Relaxed crystal structures

HfNiSn (F-43m), relaxed in r2SCANh:
{"group": "F-43m", "cell": {"a": 6.064}, "sites": [["Hf", "4a", 0, 0, 0], ["Ni", "4c", 0.25, 0.25, 0.25], ["Sn", "4b", 0.5, 0.5, 0.5]]}

Y7Cu2Te2 (Imm2), relaxed in r2SCAN:
{"group": "Imm2", "cell": {"a": 3.96, "b": 15.581, "c": 9.731}, "sites": [["Y", "2a", 0, 0, 0], ["Y", "4d", 0, 0.1271, 0.4163], ["Y", "4d", 0, 0.3135, 0.6163], ["Y", "4d", 0, 0.3563, 0.2631], ["Cu", "4d", 0, 0.2394, 0.9222], ["Te", "2a", 0, 0, 0.6651], ["Te", "2b", 0, 0.5, 0.7603]]}

Mg6Ge2Si (Immm), relaxed in r2SCAN:
{"group": "Immm", "cell": {"a": 4.495, "b": 6.357, "c": 13.485}, "sites": [["Mg", "4g", 0, 0.2509, 0], ["Mg", "8l", 0, 0.2495, 0.3338], ["Ge", "4i", 0, 0, 0.1667], ["Si", "2c", 0.5, 0.5, 0]]}

TmAgTe2 (P-421m), relaxed in r2SCAN:
{"group": "P-42_1m", "cell": {"a": 7.096, "c": 4.6}, "sites": [["Ag", "2a", 0, 0, 0], ["Tm", "2c", 0, 0.5, 0.2035], ["Te", "4e", 0.2017, 0.7017, 0.7151]]}

Sc2SiTe (P63/mmc), relaxed in r2SCAN:
{"group": "P6_3/mmc", "cell": {"a": 3.998, "c": 13.391}, "sites": [["Sc", "4f", "1/3", "2/3", 0.1077], ["Si", "2a", 0, 0, 0], ["Te", "2d", "1/3", "2/3", 0.75]]}
